Relaxed surfaces of CrTi2N3 (Immm)

Miller indices refer to the conventional cell with roughly a = 3.0 Å, b = 8.9 Å, c = 4.2 Å. A slab's termination, or an adsorbate's site, needn't be the most stable one. Unless it was free, the lattice is the bulk crystal's, which may come from another functional.

A (001) slab (5 Cr, 15 N and 10 Ti atoms, net moment 11.9 μB), relaxed in r2SCAN:
30
Lattice="2.9784 0 0 0 8.8952 0 0 0 23.1236" pbc="T T F"
Cr 0 0 7.329
N 1.489 1.517 7.321
N 1.489 4.448 7.308
N 1.489 7.378 7.321
Ti 0 2.958 7.468
Ti 0 5.937 7.468
N 0 2.993 9.444
Cr 1.489 4.448 9.426
N 0 5.903 9.444
N 0 0 9.478
Ti 1.489 1.402 9.461
Ti 1.489 7.493 9.461
Cr 0 0 11.562
N 1.489 1.466 11.562
Ti 0 3.016 11.562
N 1.489 4.448 11.562
Ti 0 5.879 11.562
N 1.489 7.429 11.562
N 0 0 13.646
Ti 1.489 1.402 13.663
N 0 2.993 13.68
Cr 1.489 4.448 13.697
N 0 5.903 13.68
Ti 1.489 7.493 13.663
Ti 0 2.958 15.655
Ti 0 5.937 15.655
Cr 0 0 15.795
N 1.489 1.517 15.803
N 1.489 4.448 15.816
N 1.489 7.378 15.803

A (130) slab (5 Cr, 15 N and 10 Ti atoms, net moment 12.3 μB), relaxed in r2SCAN:
30
Lattice="4.2118 0 0 -2.1059 6.304 0 0 0 23.1745" pbc="T T F"
Cr 0 2.122 7.21
N 0 0.002 7.345
N 0 4.226 7.337
N 2.106 2.119 7.365
Ti 2.106 0.036 7.479
Ti 2.106 4.172 7.473
N 0 6.293 9.431
Cr 0 0.046 9.462
Ti 2.106 2.073 9.469
Ti 0 4.158 9.485
N 2.106 4.216 9.472
N 0 2.088 9.559
Ti 0 6.256 11.506
N 2.106 2.109 11.619
N 0 4.193 11.587
Cr 2.106 4.193 11.587
N 2.106 6.278 11.555
Ti 0 2.13 11.668
N 0 6.298 13.615
Ti 0 0.009 13.706
Cr 2.106 2.037 13.713
N 0 2.093 13.743
Ti 0 4.229 13.689
N 2.106 4.17 13.703
Ti 0 2.047 15.696
Ti 2.106 4.214 15.701
N 2.106 2.08 15.83
N 0 4.161 15.838
N 2.106 6.267 15.81
Cr 0 6.265 15.965
